Relaxed surfaces of CoTa3Y2Ba6O18 (R-3)

Miller indices refer to the conventional cell with roughly a = 5.9 Å, c = 44.4 Å. A slab's termination, or an adsorbate's site, needn't be the most stable one. Unless it was free, the lattice is the bulk crystal's, which may come from another functional.

A (10-14) slab (18 Ba, 3 Co, 54 O, 9 Ta and 6 Y atoms), relaxed in r2SCAN+rVV10 with the first 33 atoms held:
90
Lattice="5.9312 0 0 0 16.1017 0 0 0 29.3652" pbc="T T F"
O 0.196 13.563 12.168
Ba 2.966 13.783 12.162
O 4.242 2.892 12.549
Ba 0 0.644 12.662
O 1.585 2.97 12.713
Ta 2.966 4.473 12.754
O 2.861 0.46 12.945
O 4.47 5.688 12.892
O 1.657 5.832 13.199
Y 0 7.316 13.31
O 4.276 8.789 13.432
O 1.466 8.929 13.729
Co 2.966 2.185 13.829
Ta 2.966 10.236 13.829
O 4.465 11.543 13.929
O 1.656 11.683 14.227
Y 0 13.156 14.349
O 4.274 14.639 14.459
O 3.071 3.91 14.713
O 1.462 14.784 14.766
O 4.346 1.4 14.945
Ta 2.966 15.999 14.904
Ba 0 3.726 14.997
O 1.69 1.477 15.109
Ba 2.966 6.689 15.496
O 5.735 6.909 15.491
O 3.155 9.894 15.782
Ba 0 9.911 15.874
Ba 2.966 12.746 16.433
O 5.742 12.763 16.525
O 3.161 15.748 16.816
Ba 0 15.968 16.811
O 1.276 5.077 17.198
O 1.213 0.828 8.063
O 4.518 0.854 8.199
Ba 2.912 14.899 8.257
Ta 5.885 2.319 8.382
O 4.493 3.64 8.416
O 5.839 14.48 8.385
O 1.363 3.607 8.49
Y 2.923 5.167 8.631
O 1.353 6.749 8.668
O 4.522 6.631 9.179
Co 5.872 0.024 9.276
Ta 0.037 7.952 9.36
O 1.36 9.399 9.487
O 4.564 9.344 9.555
Y 2.967 10.874 9.708
O 1.55 12.596 9.853
O 4.528 12.453 10.116
O 5.904 1.85 10.208
Ta 0.03 13.73 10.195
Ba 2.92 1.671 10.37
O 1.329 15.388 10.381
O 4.603 15.325 10.486
Ba 5.899 4.626 10.803
O 2.795 4.778 10.807
O 0.242 7.548 11.163
Ba 2.997 7.712 11.195
Ba 0.003 10.618 11.748
O 2.815 10.559 11.835
Ba 2.973 2.702 17.265
O 4.542 5.172 17.356
Ta 0.008 6.675 17.428
O 5.827 2.658 17.567
O 1.563 7.828 17.569
O 4.688 8.085 17.866
Y 2.973 9.478 18.03
O 1.252 10.932 18.067
O 4.39 11.155 18.358
Co 5.919 4.354 18.465
Ta 5.918 12.428 18.502
O 1.535 13.663 18.662
O 4.656 13.885 18.92
Y 2.971 15.324 19.017
O 1.288 0.708 19.057
O 4.425 0.853 19.289
O 0.102 6.106 19.335
Ba 2.915 5.752 19.374
Ta 5.904 2.1 19.598
O 1.4 3.528 19.566
O 4.588 3.606 19.7
Ba 0.106 9.268 19.982
O 2.661 9.422 20.198
O 0.154 11.969 20.425
Ba 2.915 11.991 20.431
Ba 0.102 15.016 20.955
O 2.713 15.284 21.196
Ba 2.891 1.762 21.286
O 0.143 1.58 21.424

A (10-14) slab (18 Ba, 3 Co, 54 O, 9 Ta and 6 Y atoms), relaxed in r2SCAN+rVV10:
90
Lattice="5.9312 0 0 0 16.1017 0 0 0 29.1868" pbc="T T F"
Ba 0.064 2.044 8.014
O 2.819 2.158 8.034
O 0.277 4.51 8.25
Ba 2.901 4.713 8.508
O 1.649 10.347 8.901
O 4.262 10.359 8.91
Ba 5.924 8.244 9.035
O 4.251 13.2 8.989
O 2.934 7.868 9.137
Ta 2.936 11.838 9.182
O 1.49 13.081 9.442
Y 5.858 14.611 9.435
O 4.502 0.271 9.47
O 1.509 0.112 9.611
Ta 2.956 1.43 9.808
Co 2.969 9.538 10.035
O 4.306 2.943 10.229
O 1.538 2.795 10.392
Y 0.016 4.438 10.415
O 4.529 6.112 10.576
O 1.708 5.86 10.792
Ta 3.038 7.235 11.046
O 3.029 11.341 10.992
O 4.329 8.825 11.209
Ba 0.005 11.161 11.197
O 1.652 8.745 11.252
Ba 2.862 14.275 11.606
O 5.697 14.348 11.573
O 3.082 0.933 11.812
Ba 5.899 1.211 11.928
Ba 2.988 3.977 12.514
O 5.787 4.206 12.684
O 3.164 6.899 12.961
Ba 0.059 7.109 12.986
O 1.271 12.531 13.345
O 4.568 12.441 13.419
Ba 2.998 10.147 13.506
Ta 5.832 14.033 13.533
O 5.925 10.005 13.727
O 1.261 15.396 13.736
Y 2.929 0.794 14.023
O 4.353 15.19 13.956
O 1.47 2.427 14.129
O 4.602 2.214 14.298
Ta 0 3.681 14.593
Co 0 11.732 14.593
O 1.329 5.148 14.889
O 4.461 4.935 15.058
Y 3.002 6.568 15.164
O 1.578 8.274 15.231
O 4.67 8.068 15.451
O 0.006 13.459 15.46
Ta 0.1 9.431 15.654
Ba 2.934 13.317 15.68
O 4.66 10.933 15.842
O 1.363 11.023 15.768
Ba 5.873 0.254 16.201
O 2.768 0.463 16.226
O 0.145 3.157 16.503
Ba 2.943 3.386 16.673
Ba 0.032 6.151 17.258
O 2.849 6.429 17.375
O 0.234 9.116 17.614
Ba 3.069 9.189 17.581
O 4.279 14.719 17.935
Ba 5.927 12.303 17.99
O 1.602 14.639 17.978
Ta 2.894 0.127 18.141
O 2.902 12.123 18.195
O 4.224 1.503 18.395
O 1.403 1.25 18.611
Y 5.915 2.924 18.772
O 4.393 4.567 18.795
O 1.625 4.419 18.958
Co 2.963 13.926 19.151
Ta 2.975 5.932 19.379
O 4.423 7.251 19.576
O 1.429 7.092 19.717
O 4.441 10.383 19.745
Y 0.073 8.853 19.752
Ta 2.995 11.626 20.005
O 2.997 15.596 20.05
O 1.68 10.264 20.198
Ba 0.007 15.22 20.151
O 1.67 13.106 20.277
O 4.283 13.117 20.286
Ba 3.031 2.65 20.679
O 5.654 2.852 20.937
O 3.113 5.204 21.153
Ba 5.868 5.319 21.173

A (10-17) slab (18 Ba, 3 Co, 54 O, 9 Ta and 6 Y atoms), relaxed in r2SCAN+rVV10 with the first 34 atoms held:
90
Lattice="5.9312 0 0 -2.9656 18.8682 0 0 0 27.5612" pbc="T T F"
O -1.585 14.411 11.727
O 1.69 14.526 11.867
O -1.657 11.517 11.961
Ta 2.966 12.944 12.058
O 4.465 8.385 12.211
Y 0 10.052 12.22
O 1.462 11.732 12.223
O 4.276 5.594 12.407
Ta 2.966 7.094 12.436
O 1.656 8.594 12.464
O 4.47 2.455 12.648
Y 0 4.136 12.651
O 1.466 5.802 12.66
Ta 2.966 1.243 12.814
O 1.657 2.671 12.91
O 1.276 18.53 13.004
O -1.381 18.645 13.144
Ba 2.966 16.378 13.667
Ba 0 13.384 13.913
O 3.161 13.172 13.973
O -0.105 16.27 13.987
Ba 2.966 10.168 14.341
O 3.155 7.243 14.413
O -0.19 10.207 14.426
Co 0 18.159 14.419
Ba 0 7.283 14.497
O 3.071 1.181 14.851
Ba 2.966 4.067 14.925
O -0.196 4.279 14.866
Ba 0 1.072 15.171
O 1.381 17.674 15.694
O -1.276 17.789 15.834
O 1.308 14.78 15.928
Ta 0 16.207 16.025
O -0.133 11.251 7.631
O 1.62 8.581 7.785
Y 2.937 6.743 8.214
O 4.47 8.457 8.226
Ta 0.066 9.537 8.166
O 1.405 2.526 8.401
O 1.31 5.307 8.375
O 4.529 5.25 8.524
Ta 0.02 3.811 8.642
Y 2.936 0.88 8.658
O 4.527 2.497 8.707
O -1.605 18.218 8.704
O 1.542 18.239 8.973
O -1.704 15.398 9.102
Ta 2.963 16.93 9.063
O 1.622 15.45 9.205
Ba -0.019 13.359 9.475
O 0.295 9.774 10.005
O 2.869 13.022 10.033
Ba 2.998 9.947 10.171
Ba -0.026 6.838 10.392
O 2.796 7.029 10.372
O 0.181 3.929 10.487
Ba 2.982 3.974 10.471
Co 2.966 14.885 10.454
O 2.781 1.087 10.833
Ba -0.023 0.85 10.95
O 3.063 16.881 10.943
Ba 0.011 16.675 11.182
O 1.586 11.572 16.157
O -1.528 15.035 16.189
Y 2.989 13.346 16.271
O 1.231 8.803 16.361
Ta 0.007 10.413 16.423
O -1.193 11.968 16.399
O 1.527 5.689 16.635
O 4.386 9.137 16.599
Y 2.956 7.418 16.733
O 1.326 2.901 16.813
Ta -0.032 4.483 16.844
O 4.642 5.952 16.921
O 4.569 3.01 17.136
Ba 3.015 0.715 17.568
Ba 2.963 16.978 17.75
O 0.073 0.599 17.869
O 0.215 16.436 17.92
Ba 0.137 13.506 18.243
Co 0.355 2.361 18.289
O 0.172 10.478 18.378
Ba 2.923 10.555 18.422
O 2.626 13.225 18.401
Ba 0.104 7.718 18.632
O 0.253 4.361 18.781
O 2.616 7.795 18.826
Ba 2.871 4.314 18.887
O 1.814 2.111 19.305

A (10-11) slab (12 Ba, 2 Co, 36 O, 6 Ta and 4 Y atoms), relaxed in r2SCAN+rVV10 with the first 22 atoms held:
60
Lattice="5.9312 0 0 -2.9656 14.6728 0 0 0 26.055" pbc="T T F"
O 1.504 3.619 11.181
Ta 2.966 12.162 11.255
O 4.623 3.659 11.518
Ba 2.966 8.592 11.675
O -0.19 8.579 11.767
O -1.585 13.575 11.77
O 1.69 13.596 11.95
Y 2.966 5.031 12.093
O 0.105 1.356 12.345
Ba 2.966 1.092 12.556
O 1.31 6.39 12.675
O 4.432 6.428 13.002
O 3.161 11.318 12.989
Ba 0 11.529 13.054
Ta 0 7.636 13.511
Ba 0 3.744 13.968
O 2.77 3.954 14.033
O 1.5 8.844 14.02
O -1.31 8.882 14.346
Ba 2.966 14.18 14.466
O -0.105 13.916 14.677
Y 2.966 10.241 14.929
O 2.828 5.826 7.3
Ta 3.018 7.077 8.577
O -1.352 8.087 8.781
Ba 3.031 3.291 8.895
O -0.254 3.55 9.02
O 1.535 8.077 9.144
O 2.841 13.316 9.648
Ba 0.012 13.651 9.672
Y -0.023 9.589 9.887
O 1.332 1.102 10
O 3.185 5.943 10.053
O 4.509 1.122 10.162
Ba 0.02 5.897 10.343
O -1.527 11.024 10.482
Ta 0.001 2.491 10.585
O 1.49 10.955 10.705
Co 0.002 0.011 10.968
O 4.234 1.694 15.099
O 0.241 6.638 15.217
O 1.558 1.809 15.272
O 1.383 11.753 15.448
Ba 3.089 6.886 15.625
O -1.439 11.622 15.731
Ta 2.972 3.194 15.869
Co 2.927 0.618 16.034
O 4.669 4.108 16.288
Ta -0.012 12.769 16.413
O 1.917 4.558 16.709
O 1.369 14.191 16.846
Ba -0.048 9.299 16.861
O 2.64 9.463 16.909
O -1.381 14.16 16.941
Y 0 5.588 17.103
Ba -0.087 1.533 17.367
O 3.013 1.973 17.387
O -1.068 7.171 17.729
Ba 2.868 11.825 17.911
O 0.192 11.755 18.007

A (2 0 -2 11) slab (30 Ba, 5 Co, 90 O, 15 Ta and 10 Y atoms), relaxed in r2SCAN+rVV10 with the first 60 atoms held:
150
Lattice="5.9312 0 0 -2.9656 34.7011 0 0 0 26.471" pbc="T T F"
Co 0 15.957 11.455
O 0.105 17.784 12.1
O 1.276 0.53 12.248
Ta 0 2.123 12.24
O 1.504 3.346 12.214
O 1.31 6.491 12.333
O 4.55 0.628 12.401
Y 2.966 5.015 12.409
Ba 2.966 17.64 12.405
O 0.19 23.858 12.357
Ba 2.966 23.887 12.446
O 4.623 3.53 12.499
Ta 0 7.978 12.533
O 1.5 9.287 12.457
Ba 0 20.643 12.503
O 2.77 20.86 12.468
O 4.432 6.669 12.609
O 1.308 12.427 12.567
Ba 0 26.771 12.621
O 0.196 29.797 12.598
Ba 2.966 30.015 12.563
O 4.621 9.465 12.733
Y 2.966 10.942 12.657
O 1.381 15.328 12.666
O 2.776 26.8 12.709
Ba 0 33.017 12.661
Ta 0 13.834 12.827
O -1.276 15.427 12.818
O 4.427 12.611 12.852
O 2.861 32.873 12.967
Co 0 0 13.612
O 0.105 1.828 14.257
O 4.242 19.274 14.405
Ta 2.966 20.868 14.397
O -1.462 22.09 14.371
O 0.19 7.901 14.514
O -1.656 25.236 14.49
Ba 2.966 1.684 14.562
O 2.77 4.904 14.625
Ba 2.966 7.93 14.603
O 1.585 19.373 14.558
Y 0 23.76 14.567
O -1.466 28.032 14.615
Ba 0 4.687 14.66
Ba 2.966 14.058 14.72
O 1.657 22.274 14.656
Ta 2.966 26.723 14.69
O -1.657 31.171 14.724
Ba 0 10.814 14.778
O 0.196 13.841 14.755
Ba 0 17.061 14.818
O 1.466 25.414 14.766
Y 0 29.686 14.814
O -1.585 34.073 14.823
O 2.776 10.844 14.866
O 1.656 28.21 14.89
O 1.462 31.355 15.009
Ta 2.966 32.578 14.984
O 1.69 34.171 14.975
O 2.861 16.917 15.124
O 4.377 0.687 7.926
O 4.349 3.858 8.017
Y -0.01 2.281 8.078
O -0.086 18.204 8.109
O 3.202 20.731 8.058
O -1.293 32.601 8.127
O 1.307 32.563 8.06
O 1.574 0.704 8.22
Ba 3.06 18.235 8.243
Ta 0.031 34.112 8.176
O 1.573 3.841 8.324
O 4.343 6.631 8.267
Y -0.005 8.209 8.309
Ba 0.024 14.493 8.344
Ba -0.111 21.117 8.261
O 3.269 26.631 8.274
Ta 3.006 5.19 8.389
O 1.594 6.609 8.402
O 4.375 9.862 8.366
O 4.265 12.685 8.432
O -0.133 24.039 8.381
Ba 3.014 24.107 8.379
O 1.577 9.857 8.505
Ba -0.122 26.86 8.461
Ba 3.014 30.555 8.486
Ta 3.004 11.232 8.65
O 1.618 12.639 8.731
O -0.049 30.12 8.674
Co 0.035 31.907 9.313
Ta 0.043 18.044 10.012
O 0.125 33.835 10.035
O 1.285 16.415 10.055
O 3.16 5.08 10.231
Ba 0.03 5.183 10.223
O -1.363 16.557 10.176
O 1.577 19.223 10.15
O 1.243 22.355 10.166
Ba 2.952 2.049 10.3
O -0.173 2.148 10.255
Ba 2.965 8.1 10.338
O -1.267 19.468 10.302
Y 2.954 20.977 10.25
O 1.548 25.165 10.315
Ba 2.989 33.73 10.255
Ba 0.031 11.124 10.363
O -1.529 22.633 10.359
Ta 0.012 23.916 10.37
Y 2.945 26.919 10.434
O 1.198 28.27 10.392
O -0.134 8.115 10.483
O 3.159 11.124 10.501
O 1.404 31.253 10.535
O -1.265 25.426 10.56
O -1.556 28.592 10.629
O -1.289 31.372 10.634
Ba 2.967 14.182 10.711
Ta -0.009 29.765 10.663
O -0.13 14.123 10.833
Co 2.974 18.778 15.797
O 4.265 3.2 16.401
O 4.403 6.248 16.429
O 3.087 20.582 16.387
O 1.677 3.209 16.515
Ta 2.95 5.013 16.625
Ba -0.021 20.277 16.597
Ba 3.096 23.799 16.609
O 1.53 6.258 16.67
Y 0.01 7.835 16.739
O 4.365 9.433 16.666
Ta 2.944 10.813 16.696
O 4.382 12.193 16.654
O -0.355 23.841 16.735
O 3.148 26.602 16.654
Ba -0.04 26.677 16.686
Ba 0.03 1.117 16.787
O 1.589 9.417 16.824
Ba 3.098 29.546 16.825
Ba -0.027 33.025 16.775
O 4.375 15.303 16.869
O 4.33 18.111 16.943
O -2.759 32.625 16.887
O 1.618 12.193 17.023
Y 0.019 13.71 16.977
Ta 2.962 16.607 16.973
O -0.342 29.373 16.958
O 1.567 15.326 17.084
O 1.726 18.176 17.098
O 2.965 0.817 17.267
Co 3.012 2.607 17.563
O 3.061 4.284 18.364
